Relaxed crystal structures

RhCu2Be2 (I4/mmm), relaxed in r2SCAN:
{"group": "I4/mmm", "cell": {"a": 2.746, "c": 13.851}, "sites": [["Rh", "2a", 0, 0, 0], ["Be", "4e", 0, 0, 0.4061], ["Cu", "4e", 0, 0, 0.1923]]}

RhCu2Be2 (Cmmm), relaxed in r2SCAN:
{"group": "Cmmm", "cell": {"a": 3.869, "b": 19.408, "c": 2.776}, "sites": [["Cu", "2a", 0, 0, 0], ["Cu", "2c", 0.5, 0, 0.5], ["Cu", "4j", 0, 0.1047, 0.5], ["Be", "4i", 0, 0.4012, 0], ["Be", "4i", 0, 0.2057, 0], ["Rh", "4j", 0, 0.3046, 0.5]]}

RhCu2Be2 (P2/m), relaxed in r2SCAN:
{"group": "P2/m", "cell": {"a": 3.897, "b": 2.764, "c": 9.745, "beta": 96.44}, "sites": [["Cu", "1a", 0, 0, 0], ["Cu", "1e", 0.5, 0.5, 0], ["Cu", "2n", 0.1597, 0.5, 0.209], ["Be", "2m", 0.6502, 0, 0.1995], ["Be", "2m", 0.2254, 0, 0.4106], ["Rh", "2n", 0.7189, 0.5, 0.3913]]}

Ni2RhCu3Be4 (P4/mmm), relaxed in r2SCAN:
{"group": "P4/mmm", "cell": {"a": 2.654, "c": 13.985}, "sites": [["Rh", "1a", 0, 0, 0], ["Be", "2h", 0.5, 0.5, 0.0998], ["Ni", "2g", 0, 0, 0.1931], ["Be", "2h", 0.5, 0.5, 0.2814], ["Cu", "2g", 0, 0, 0.3792], ["Cu", "1d", 0.5, 0.5, 0.5]]}

VMoOsRh (P2/m), relaxed in r2SCAN:
{"group": "P2/m", "cell": {"a": 4.627, "b": 2.818, "c": 8.67, "beta": 93.38}, "sites": [["Mo", "2m", 0.3404, 0, 0.1269], ["Rh", "2n", 0.8429, 0.5, 0.1289], ["V", "2m", 0.7256, 0, 0.368], ["Os", "2n", 0.2325, 0.5, 0.3897]]}

V4RuRh2Pt (Pm), relaxed in r2SCAN:
{"group": "Pm", "cell": {"a": 4.427, "b": 2.813, "c": 8.846, "beta": 98.76}, "sites": [["Pt", "1b", 0.784, 0.5, 0.108], ["V", "1a", 0.2958, 0, 0.1524], ["V", "1a", 0.7059, 0, 0.365], ["Rh", "1b", 0.2114, 0.5, 0.3926], ["Ru", "1b", 0.7822, 0.5, 0.6122], ["V", "1a", 0.2985, 0, 0.6481], ["V", "1a", 0.7082, 0, 0.8437], ["Rh", "1b", 0.2226, 0.5, 0.8964]]}

RhCu2Be2 (P4/mmm), relaxed in r2SCAN:
{"group": "P4/mmm", "cell": {"a": 2.758, "c": 13.745}, "sites": [["Cu", "1a", 0, 0, 0], ["Be", "2h", 0.5, 0.5, 0.101], ["Rh", "2g", 0, 0, 0.193], ["Be", "2h", 0.5, 0.5, 0.2886], ["Cu", "2g", 0, 0, 0.3867], ["Cu", "1d", 0.5, 0.5, 0.5]]}
